Relaxed structures from a DFT study of these cases:
- Cu on Ga's site with added H near the interface of amorphous Al2O3 on amorphous InGaZnO4
- Cu on Ga's site near the interface of amorphous Al2O3 on amorphous InGaZnO4

They can include metastable forms and reference structures, such as a clean host or a free molecule. Learned potentials proposed many of the starting structures, and made any amorphous part.

A periodic cell (Al52CuGa19In20O158Zn20, charge +2), relaxed in HSE06:
270
Lattice="11 0 0 0 11 0 0 0 25.6374" pbc="T T T"
O 7.574 9.403 0.247
O 0.254 9.876 0.23
Ga 8.308 3.696 0.295
In 2.574 3.886 0.456
Zn 6.899 0.17 0.612
Zn 3.515 0.513 0.608
O 5.721 7.152 0.72
Ga 5.667 5.225 1.015
In 9.418 9.02 1.039
O 8.993 5.251 1.114
In 10.949 6.088 1.05
In 3.537 7.437 1.06
O 1.376 7.672 1.096
O 5.816 3.102 1.165
O 3.826 5.33 1.262
O 3.343 9.786 1.524
O 3.053 2.152 1.624
O 9.088 2.6 1.581
Zn 10.995 2.856 1.625
O 0.392 0.92 1.731
Zn 1.477 9.607 1.792
O 0.917 4.471 2.166
O 5.846 0.156 2.369
O 9.768 7.459 2.474
Ga 5.791 1.999 2.567
O 8.844 10.444 2.552
O 6.38 5.364 2.786
Zn 8.583 5.707 2.984
O 4.256 7.687 3.046
Ga 10.412 0.208 3.095
Ga 2.81 1.94 3.41
In 4.278 9.841 3.377
Zn 8.803 2.741 3.453
O 0.509 9.687 3.508
O 7.14 1.949 3.833
O 1.284 6.753 3.778
O 4.584 2.538 3.9
Ga 1.463 4.892 3.897
In 6.107 7.179 3.885
Ga 10.883 7.92 3.868
Zn 5.021 4.535 3.957
O 2.925 0.281 4.134
In 7.378 10.839 4.155
O 1.668 2.986 4.348
O 9.379 4.35 4.308
O 10.13 1.393 4.477
O 6.016 9.24 4.487
O 3.278 5.091 4.585
Zn 3.079 7.072 4.551
O 7.936 6.725 4.756
Zn 1.704 10.054 5.084
O 3.183 8.85 5.273
Ga 5.631 2.258 5.526
Zn 10.951 3.092 5.461
O 6.18 4.043 5.516
O 10.54 8.062 5.634
O 8.714 10.089 5.572
O 0.845 4.889 5.8
O 5.173 6.748 5.795
O 6.446 0.718 5.965
In 8.243 4.788 5.962
In 2.716 3.932 6.313
In 8.54 8.136 6.321
In 4.972 8.691 6.381
In 9.832 0.586 6.461
Zn 0.084 6.452 6.565
O 4.065 2.237 6.678
O 0.835 10.625 6.759
O 9.633 2.763 6.949
Zn 2.486 0.945 7.123
O 1.356 2.521 7.135
Zn 5.666 5.377 7.102
O 9.181 6.279 7.253
O 6.837 8.716 7.535
O 4.445 10.333 7.483
O 7.309 4.384 7.818
O 1.297 7.398 7.753
O 4.024 4.537 7.874
In 6.585 10.853 7.855
Ga 0.704 9.121 7.983
O 8.555 0.602 8.106
Ga 4.395 2.542 8.59
In 8 2.611 8.645
In 0.076 3.101 8.671
O 10.011 9.121 8.764
O 6.027 1.72 8.875
Zn 8.401 5.605 8.983
O 3.203 1.075 9.069
O 5.903 6.263 9.073
Ga 3.572 10.176 9.075
Zn 1.544 6.229 9.229
O 1.787 9.836 9.297
O 9.387 3.944 9.614
Ga 4.445 5.319 9.581
O 1.519 4.217 9.724
O 10.778 1.329 9.779
In 6.463 8.169 9.766
O 4.428 8.759 9.784
O 6.996 10.221 9.983
In 9.168 10.927 10.048
Zn 1.467 0.581 10.102
O 4.278 3.549 10.213
O 3.193 6.43 10.279
O 8.302 7.119 10.28
Ga 9.942 8.036 10.286
O 0.22 6.805 10.572
O 8.112 1.692 10.669
Zn 6.328 0.946 10.866
Ga 2.591 3.371 11.053
Cu 3.463 8.027 11.129
O 9.834 9.491 11.456
O 2.142 1.631 11.649
In 9.426 2.983 11.637
O 3.111 9.683 11.821
In 1.169 5.767 12.076
O 5.699 7.862 12.143
Zn 7.93 6.373 12.158
O 5.136 1.433 12.283
O 0.16 3.812 12.343
O 5.876 6.421 12.319
O 2.814 4.503 12.446
O 8.325 4.572 12.439
Zn 3.599 0.392 12.577
O 2.654 7.333 12.58
O 10.12 1.217 12.872
Ga 0.916 1.406 13.078
Zn 4.368 5.328 13.084
O 8.245 7.953 13.279
Ga 2.125 9.035 13.287
Ga 9.691 9.131 13.274
Ga 5.859 2.26 13.737
O 0.403 8.397 13.662
O 7.674 2.295 13.835
Ga 6.533 8.515 13.782
O 1.904 10.941 13.809
O 0.281 5.763 13.928
O 5.863 4.153 13.953
Al 7.888 4.102 14.063
O 6.279 10.254 14.063
Al 0.092 4.04 14.202
O 1.093 2.591 14.391
O 9.538 10.109 14.792
In 9.229 1.206 14.858
O 9.477 3.669 14.903
Al 0.513 7.134 14.943
O 3.126 9.085 14.922
O 7.604 5.608 15.047
O 4.058 5.782 15.114
O 5.693 7.567 15.247
O 5.269 1.537 15.355
Al 5.823 5.475 15.385
Al 3.739 7.527 15.554
Al 2.126 10.439 15.647
Al 6.181 10.983 15.63
O 2.022 6.835 15.74
O 3.103 3.462 15.873
O 10.171 7.345 15.988
Al 1.454 2.55 16.14
O 0.703 4.301 16.108
Al 2.45 5.086 16.072
O 7.762 0.453 16.251
O 2.328 1.028 16.303
Al 8.542 6.603 16.269
O 8.111 8.402 16.349
Al 9.811 9.111 16.304
O 0.616 9.676 16.288
O 10.582 1.9 16.548
Al 4.593 2.803 16.461
Al 9.812 3.575 16.746
O 5.744 4.177 16.674
O 5.502 9.775 16.747
Al 6.474 8.216 16.912
O 8.988 5.147 17.236
O 8.049 2.885 17.309
O 6.854 6.417 17.358
O 3.991 7.683 17.37
Al 7.26 4.456 17.587
O 2.815 10.158 17.602
Al 7.862 1.223 17.823
O 2.533 5.256 17.846
Al 4.276 9.342 17.921
O 4.334 1.987 17.967
Al 1.063 9.618 17.999
Al 2.678 1.085 18.148
O 1.591 2.602 18.065
Al 2.724 6.894 18.392
O 10.159 9.165 18.354
O 10.37 3.533 18.529
Al 10.911 1.793 18.598
Al 1.17 4.324 18.642
O 1.38 8.001 18.558
O 6.474 0.534 18.682
O 9.326 0.839 18.739
O 6.639 8.505 18.711
O 0.928 0.203 18.781
O 0.148 5.778 18.891
Al 9.467 5.082 19.178
Al 7.212 6.815 19.162
Al 10.71 7.466 19.224
O 7.451 4.796 19.329
O 8.962 6.902 19.285
Al 5.136 1.531 19.504
Al 9.48 10.313 19.593
O 4.537 9.369 19.686
Al 6.378 9.98 19.822
O 3.364 0.886 19.874
O 3.457 6.743 19.977
O 1.885 4.24 20.345
O 0.471 1.89 20.402
O 5.961 6.412 20.378
O 6.005 2.819 20.47
O 8.015 10.136 20.478
Al 0.986 0.18 20.68
Al 6.181 4.64 20.792
Al 4.851 7.771 20.767
O 5.582 0.371 20.912
O 9.752 4.752 20.905
O 2.094 9.758 20.852
O 0.118 7.509 20.957
O 10.468 10.318 21.008
Al 3.762 10.495 20.96
Al 2.949 5.466 21.081
Al 1.284 2.981 21.451
O 6.201 8.806 21.469
O 4.382 4.578 21.662
Al 6.617 1.675 21.823
Al 0.035 5.809 21.756
Al 1.674 8.167 21.762
O 3.615 8.199 22.032
O 1.79 6.265 22.143
Al 7.614 9.615 22.122
O 8.285 2.333 22.238
O 7.21 4.836 22.31
Al 8.914 4.189 22.375
O 0.981 0.462 22.488
O 2.677 2.449 22.491
O 0.352 3.908 22.595
Al 10.616 10.218 22.823
O 3.86 10.923 22.759
Al 4.146 3.34 22.907
O 7.019 0.091 23.008
O 9.072 9.055 22.96
O 5.612 2.368 23.129
O 9.792 5.929 23.06
Al 2.443 0.837 23.279
O 0.775 8.852 23.255
Al 6.6 5.717 23.721
O 5.057 6.428 23.69
Al 9.277 7.443 23.734
Al 4.154 7.884 23.653
Al 5.362 10.796 23.703
Al 8.697 1.687 23.85
O 9.997 0.5 24.155
O 9.304 3.518 24.214
O 7.597 7.123 24.206
Al 0.096 3.867 24.3
O 5.374 9.099 24.251
O 4.061 3.419 24.676
O 2.827 8.016 24.764
O 2.107 0.494 24.928
Al 5.711 2.579 25.013
Al 1.043 8.377 24.985
O 6.691 4.556 25.115
O 5.199 0.751 25.211
O 7.503 1.903 25.166
O 1.015 5.071 25.168
O 10.274 7.631 25.191
Al 6.545 8.158 25.203
O 0.571 2.531 25.34
Al 0.411 0.703 25.483

A periodic cell (Al52CuGa19In20O158Zn20, charge +2), relaxed in HSE06:
270
Lattice="11 0 0 0 11 0 0 0 25.6374" pbc="T T T"
O 7.57 9.448 0.226
O 0.247 9.884 0.239
Ga 8.294 3.711 0.294
In 2.584 3.925 0.493
Zn 6.892 0.209 0.625
Zn 3.529 0.512 0.623
O 5.669 7.197 0.655
In 9.395 9.046 1.049
Ga 5.685 5.308 1.05
O 8.975 5.282 1.066
In 10.938 6.095 1.098
In 3.548 7.488 1.093
O 1.366 7.681 1.127
O 5.854 3.2 1.182
O 3.835 5.365 1.319
O 3.072 2.163 1.628
O 9.07 2.639 1.617
Zn 10.978 2.858 1.603
O 3.34 9.795 1.579
O 0.4 0.93 1.734
Zn 1.462 9.623 1.814
O 0.919 4.447 2.174
O 5.831 0.254 2.328
O 9.654 7.484 2.504
O 8.83 10.507 2.535
Ga 5.819 2.07 2.562
O 6.371 5.568 2.849
Zn 8.429 5.763 2.902
Ga 10.398 0.249 3.096
O 4.24 7.706 3.126
Ga 2.86 1.933 3.414
In 4.306 9.874 3.437
Zn 8.846 2.811 3.511
O 0.444 9.685 3.507
O 1.096 6.682 3.772
O 7.152 2.02 3.856
O 4.604 2.609 3.891
Zn 4.991 4.622 3.905
Ga 1.385 4.84 3.939
Ga 10.759 7.938 3.907
O 2.921 0.28 4.176
O 9.317 4.511 4.235
In 7.405 10.873 4.161
In 5.976 7.309 4.302
O 1.7 2.969 4.353
Zn 2.893 7.101 4.388
O 6.04 9.361 4.404
O 10.134 1.396 4.516
O 3.239 5.142 4.583
O 7.838 6.85 5.043
Zn 1.613 10.086 5.083
O 2.951 8.754 5.334
Ga 5.749 2.358 5.485
O 6.168 4.183 5.492
Zn 0.14 2.863 5.597
O 8.731 10.051 5.574
O 10.575 8.068 5.697
O 0.864 4.82 5.893
In 8.302 4.962 5.935
O 6.588 0.838 5.997
O 5.036 6.868 6.191
In 2.809 3.894 6.287
In 9.834 0.457 6.547
In 8.613 8.187 6.547
O 4.192 2.268 6.634
Zn 0.225 6.491 6.559
O 0.861 10.61 6.818
O 9.765 2.559 7.036
O 1.53 2.42 7.139
In 3.837 8.228 7.13
Zn 2.768 0.816 7.152
Zn 5.739 5.34 7.177
O 9.384 6.292 7.372
O 4.248 10.27 7.477
O 7.456 4.383 7.744
O 1.676 7.497 7.724
In 6.43 10.78 7.737
O 4.059 4.501 7.94
O 7.085 8.782 7.874
Ga 0.917 9.211 8.104
O 8.49 0.416 8.211
In 8.103 2.541 8.536
Ga 4.455 2.617 8.567
In 0.204 3.051 8.656
O 6.12 1.846 8.756
O 10.197 9.11 8.774
Zn 8.505 5.545 9.009
O 3.381 1.153 9.118
O 6.008 6.106 9.204
Zn 1.571 6.154 9.167
O 4.247 8.352 9.371
O 2.037 9.879 9.397
Ga 3.951 10.277 9.379
O 9.448 3.851 9.6
O 10.954 1.272 9.691
O 1.584 4.204 9.704
Ga 4.504 5.252 9.669
In 6.385 8.103 9.731
O 5.813 10.354 9.953
Zn 1.688 0.625 10.112
In 9.417 10.992 10.059
Ga 9.953 8.008 10.247
O 4.368 3.519 10.303
O 3.154 6.291 10.323
O 8.318 7.119 10.275
O 0.266 6.799 10.486
O 8.16 1.585 10.647
Zn 6.246 1.21 10.682
Cu 3.436 7.926 10.981
Ga 2.655 3.353 11.088
O 9.755 9.462 11.425
O 2.103 1.703 11.628
In 9.419 2.969 11.63
O 3.417 9.644 11.725
In 1.166 5.771 12.047
Zn 7.937 6.35 12.101
O 5.752 7.902 12.082
O 5.221 1.402 12.288
O 0.104 3.894 12.323
O 5.882 6.461 12.337
O 8.27 4.543 12.404
O 2.809 4.526 12.464
O 2.638 7.401 12.493
Zn 4.775 10.594 12.668
O 10.149 1.234 12.827
Ga 0.99 1.367 13.048
Zn 4.363 5.324 13.105
Ga 2.165 9.103 13.179
O 8.281 7.921 13.27
Ga 9.734 9.115 13.262
O 0.42 8.361 13.587
Ga 5.851 2.303 13.722
Ga 6.596 8.389 13.816
O 1.681 10.812 13.797
O 7.672 2.308 13.867
O 5.843 4.173 13.947
O 0.385 5.759 13.947
O 6.124 10.159 14.022
Al 7.897 4.11 14.057
Al 0.102 4.043 14.167
O 1.073 2.58 14.362
In 9.265 1.211 14.821
O 9.511 10.094 14.767
O 9.488 3.71 14.88
Al 0.531 7.162 14.927
O 3.141 9.096 14.86
O 7.587 5.616 15.028
O 4.045 5.793 15.12
O 5.688 7.553 15.24
O 5.258 1.524 15.325
Al 5.811 5.47 15.408
Al 3.715 7.541 15.553
Al 2.048 10.424 15.564
Al 6.145 10.983 15.629
O 2.017 6.859 15.771
O 3.091 3.458 15.855
O 10.152 7.339 15.941
Al 1.446 2.534 16.11
O 0.697 4.284 16.119
Al 2.43 5.085 16.067
O 7.742 0.427 16.198
O 2.298 0.994 16.261
Al 8.535 6.587 16.254
O 8.082 8.39 16.308
Al 9.791 9.097 16.293
O 0.594 9.63 16.277
Al 4.576 2.788 16.444
O 10.563 1.891 16.509
Al 9.821 3.578 16.723
O 5.737 4.154 16.668
O 5.489 9.76 16.725
Al 6.461 8.201 16.925
O 8.973 5.135 17.221
O 8.044 2.864 17.28
O 6.834 6.404 17.343
O 3.997 7.687 17.364
Al 7.257 4.426 17.586
O 2.799 10.152 17.608
Al 7.853 1.198 17.784
O 2.536 5.25 17.841
O 4.32 1.954 17.939
Al 4.263 9.348 17.92
O 1.579 2.579 18.041
Al 1.056 9.606 17.989
Al 2.662 1.055 18.123
O 10.14 9.15 18.339
Al 2.723 6.89 18.386
O 10.358 3.518 18.515
Al 10.901 1.784 18.594
Al 1.166 4.312 18.624
O 1.371 7.99 18.552
O 6.464 0.52 18.654
O 9.316 0.821 18.707
O 6.647 8.5 18.703
O 0.905 0.193 18.77
O 0.137 5.765 18.869
Al 9.462 5.068 19.177
Al 7.205 6.801 19.157
Al 10.704 7.451 19.218
O 7.445 4.787 19.321
O 8.955 6.887 19.269
Al 5.124 1.52 19.489
Al 9.474 10.305 19.584
O 4.538 9.364 19.681
Al 6.373 9.975 19.822
O 3.355 0.875 19.858
O 3.449 6.748 19.976
O 1.876 4.24 20.331
O 0.466 1.892 20.396
O 5.948 6.408 20.364
O 5.99 2.818 20.452
O 8.009 10.143 20.474
Al 0.977 0.181 20.677
Al 6.159 4.638 20.792
Al 4.845 7.768 20.781
O 2.079 9.759 20.84
O 5.578 0.373 20.897
O 9.748 4.749 20.908
O 0.109 7.502 20.949
O 10.459 10.322 21.003
Al 3.75 10.489 20.959
Al 2.936 5.466 21.074
Al 1.276 2.988 21.449
O 6.202 8.805 21.459
O 4.367 4.574 21.649
Al 6.604 1.687 21.817
Al 0.03 5.808 21.768
Al 1.661 8.173 21.76
O 3.601 8.235 22.029
O 1.788 6.276 22.14
Al 7.605 9.628 22.122
O 8.27 2.349 22.234
O 7.193 4.854 22.303
Al 8.892 4.206 22.378
O 0.975 0.463 22.487
O 2.665 2.458 22.496
O 0.372 3.94 22.599
O 3.853 10.947 22.749
Al 10.604 10.224 22.823
Al 4.13 3.355 22.914
O 7.008 0.111 22.999
O 9.065 9.069 22.961
O 5.601 2.391 23.125
O 9.778 5.946 23.059
Al 2.434 0.846 23.284
O 0.761 8.852 23.259
O 5.04 6.461 23.613
Al 6.58 5.752 23.708
Al 9.271 7.458 23.747
Al 4.136 7.915 23.655
Al 5.352 10.841 23.705
Al 8.695 1.709 23.847
O 9.988 0.509 24.152
O 9.305 3.533 24.201
O 7.58 7.158 24.197
O 5.356 9.14 24.24
Al 0.097 3.884 24.305
O 4.052 3.459 24.683
O 2.817 8.036 24.783
O 2.112 0.495 24.936
Al 5.71 2.64 25.018
Al 1.03 8.383 25
O 6.674 4.602 25.104
O 5.192 0.802 25.207
O 7.499 1.948 25.165
O 1.005 5.081 25.198
O 10.264 7.642 25.21
Al 6.538 8.21 25.185
O 0.556 2.53 25.329
Al 0.412 0.708 25.482

A periodic cell (Al52CuGa19In20O158Zn20, charge +1, net moment 1 μB), relaxed in HSE06:
270
Lattice="11 0 0 0 11 0 0 0 25.6374" pbc="T T T"
O 7.562 9.441 0.218
O 0.244 9.874 0.219
Ga 8.289 3.704 0.28
In 2.571 3.919 0.486
Zn 6.882 0.209 0.583
Zn 3.521 0.515 0.604
O 5.668 7.194 0.661
Ga 5.676 5.3 1.041
In 9.392 9.036 1.04
O 8.965 5.272 1.063
In 10.931 6.082 1.097
In 3.539 7.479 1.078
O 1.359 7.672 1.111
O 5.829 3.192 1.163
O 3.826 5.362 1.301
O 3.342 9.783 1.536
O 3.069 2.157 1.619
O 9.067 2.623 1.592
Zn 10.977 2.843 1.59
O 0.399 0.914 1.72
Zn 1.466 9.617 1.794
O 0.92 4.429 2.163
O 5.822 0.248 2.282
Ga 5.826 2.058 2.542
O 9.675 7.472 2.49
O 8.854 10.486 2.534
O 6.366 5.552 2.833
Zn 8.433 5.758 2.909
Ga 10.424 0.224 3.1
O 4.235 7.713 3.115
Ga 2.877 1.911 3.407
In 4.348 9.878 3.37
Zn 8.865 2.786 3.494
O 0.477 9.665 3.504
O 1.129 6.661 3.738
O 7.168 1.992 3.819
O 4.622 2.583 3.884
Zn 5.007 4.601 3.909
Ga 1.396 4.819 3.935
Ga 10.792 7.912 3.892
O 2.943 0.242 4.14
O 9.34 4.485 4.212
In 7.444 10.864 4.164
O 1.712 2.947 4.331
In 5.992 7.298 4.268
Zn 2.915 7.08 4.401
O 6.071 9.354 4.356
O 10.146 1.376 4.51
O 3.256 5.119 4.579
O 7.87 6.824 4.975
Zn 1.652 10.057 5.094
O 2.949 8.701 5.386
Ga 5.777 2.343 5.481
O 6.209 4.162 5.463
Zn 0.172 2.827 5.591
O 8.77 10.034 5.561
O 10.59 8.021 5.676
O 0.878 4.8 5.88
In 8.338 4.944 5.915
O 6.65 0.84 5.988
O 5.092 6.849 6.154
In 2.83 3.887 6.299
In 8.629 8.158 6.503
In 9.875 0.416 6.57
O 4.233 2.266 6.627
Zn 0.259 6.474 6.601
O 0.875 10.563 6.82
O 9.813 2.521 7.046
O 1.57 2.377 7.105
In 3.927 8.229 7.131
Zn 2.82 0.798 7.165
Zn 5.778 5.316 7.153
O 9.379 6.278 7.353
O 4.292 10.321 7.423
O 7.496 4.34 7.714
In 6.473 10.784 7.735
O 1.643 7.445 7.767
O 7.117 8.774 7.825
O 4.11 4.494 7.915
Ga 0.957 9.179 8.132
O 8.533 0.394 8.231
In 8.152 2.523 8.545
Ga 4.5 2.605 8.565
O 6.169 1.837 8.746
In 0.251 2.989 8.652
O 10.244 9.114 8.831
Zn 8.488 5.543 8.994
O 3.424 1.147 9.135
O 6.096 6.066 9.193
O 4.339 8.348 9.235
Zn 1.617 6.134 9.26
Ga 4.009 10.256 9.337
O 2.107 9.866 9.386
O 9.492 3.854 9.6
O 0.036 1.207 9.676
O 1.604 4.147 9.671
Ga 4.551 5.252 9.652
In 6.421 8.094 9.687
O 5.86 10.359 9.935
In 9.468 10.991 10.094
Zn 1.775 0.583 10.192
O 4.418 3.503 10.277
O 3.219 6.23 10.334
O 8.37 7.125 10.272
Ga 10.017 8.002 10.295
O 0.365 6.855 10.61
Zn 6.298 1.215 10.682
O 8.219 1.606 10.657
Cu 3.52 7.953 11
Ga 2.7 3.386 11.054
O 9.807 9.46 11.479
In 9.445 3.079 11.635
O 2.058 1.771 11.66
O 3.386 9.772 11.794
O 5.8 7.971 12.038
Zn 7.917 6.356 12.071
In 1.308 5.918 12.225
O 5.286 1.451 12.285
O 5.886 6.532 12.322
O 10.95 4.284 12.438
O 8.161 4.536 12.391
O 2.831 4.495 12.464
O 2.825 7.355 12.701
Zn 4.776 10.664 12.677
O 10.151 1.382 12.832
Ga 0.995 1.379 13.099
Zn 4.26 5.556 13.05
Ga 2.244 9.09 13.183
O 8.286 7.891 13.286
Ga 9.779 9.025 13.293
O 0.454 8.185 13.584
Ga 5.833 2.381 13.731
Ga 6.602 8.414 13.806
O 1.54 10.762 13.817
O 5.776 4.234 13.931
O 7.66 2.371 13.974
O 6.135 10.186 14.02
Al 7.888 4.162 14.08
Al 0.105 4.117 14.2
O 1.025 2.643 14.384
O 1.047 5.615 14.382
In 9.233 1.188 14.813
O 9.522 10.066 14.753
O 9.499 3.9 14.901
O 3.141 9.156 14.898
O 7.515 5.636 15.052
O 3.958 5.857 15.111
Al 0.643 7.201 15.09
O 5.665 7.582 15.221
O 5.218 1.558 15.315
Al 5.723 5.451 15.356
Al 6.117 0.018 15.618
Al 3.744 7.607 15.587
Al 1.99 10.416 15.567
O 3.006 3.481 15.846
O 10.117 7.303 15.89
Al 2.336 5.142 15.973
Al 1.381 2.533 16.148
O 2.055 7.052 16.107
O 7.724 0.418 16.196
O 2.233 0.988 16.252
Al 8.485 6.579 16.266
O 8.05 8.38 16.317
Al 9.748 9.072 16.298
O 0.566 9.568 16.28
Al 4.497 2.818 16.434
O 0.617 4.235 16.417
O 10.476 1.886 16.451
Al 9.78 3.587 16.745
O 5.665 4.183 16.662
O 5.476 9.801 16.724
Al 6.408 8.203 16.938
O 7.976 2.878 17.263
O 8.921 5.142 17.25
O 6.808 6.422 17.375
O 4.109 7.727 17.388
Al 7.194 4.449 17.582
O 2.76 10.153 17.62
Al 7.826 1.212 17.774
O 2.552 5.235 17.794
O 4.269 1.952 17.922
Al 4.255 9.398 17.923
Al 1.019 9.587 18.004
Al 2.618 1.042 18.126
O 1.516 2.517 18.071
Al 2.695 6.908 18.255
O 10.095 9.134 18.325
Al 1.112 4.327 18.463
O 10.267 3.479 18.552
O 1.343 7.997 18.605
O 6.435 0.539 18.653
O 9.279 0.816 18.711
Al 10.859 1.783 18.67
O 6.644 8.53 18.713
O 0.848 0.164 18.794
O 0.082 5.759 18.826
Al 9.419 5.055 19.182
Al 7.181 6.822 19.166
Al 10.677 7.431 19.231
O 7.398 4.784 19.327
O 8.924 6.885 19.309
Al 5.089 1.532 19.474
Al 9.447 10.294 19.579
O 4.521 9.393 19.679
Al 6.354 9.992 19.825
O 3.325 0.876 19.854
O 3.423 6.77 19.894
O 1.83 4.242 20.248
O 0.429 1.863 20.44
O 5.953 2.825 20.44
O 5.923 6.424 20.369
O 7.986 10.163 20.484
Al 0.948 0.155 20.695
Al 4.802 7.775 20.735
Al 6.124 4.648 20.774
O 2.066 9.75 20.847
O 5.551 0.389 20.896
O 9.722 4.738 20.912
Al 2.903 5.469 20.964
O 0.071 7.483 20.96
O 10.431 10.291 21.004
Al 3.729 10.497 20.954
Al 1.272 3.017 21.399
O 6.168 8.817 21.455
O 4.326 4.585 21.604
Al 1.645 8.146 21.738
Al 6.571 1.698 21.802
Al 0.018 5.784 21.763
O 3.584 8.206 22.013
O 1.785 6.258 22.087
Al 7.579 9.624 22.12
O 8.241 2.345 22.22
O 7.162 4.852 22.292
Al 8.855 4.201 22.369
O 0.953 0.418 22.505
O 2.646 2.451 22.46
O 0.39 3.952 22.583
O 3.831 10.939 22.743
Al 10.582 10.193 22.824
Al 4.098 3.376 22.885
O 6.986 0.11 22.999
O 9.037 9.056 22.961
O 5.578 2.419 23.106
O 9.766 5.927 23.064
O 0.735 8.814 23.248
Al 2.414 0.85 23.27
O 5.018 6.434 23.64
Al 4.121 7.891 23.636
Al 6.564 5.743 23.703
Al 9.258 7.444 23.74
Al 5.33 10.821 23.69
Al 8.672 1.695 23.828
O 9.959 0.494 24.147
O 9.293 3.521 24.178
O 7.565 7.147 24.19
O 5.34 9.122 24.229
Al 0.086 3.881 24.283
O 4.023 3.459 24.661
O 2.804 8.02 24.766
O 2.102 0.505 24.926
Al 5.687 2.643 24.993
Al 1.018 8.364 24.987
O 7.481 1.945 25.148
O 6.667 4.593 25.095
O 5.175 0.802 25.177
O 0.989 5.074 25.189
O 10.246 7.631 25.206
Al 6.526 8.201 25.179
O 0.535 2.523 25.309
Al 0.398 0.699 25.465
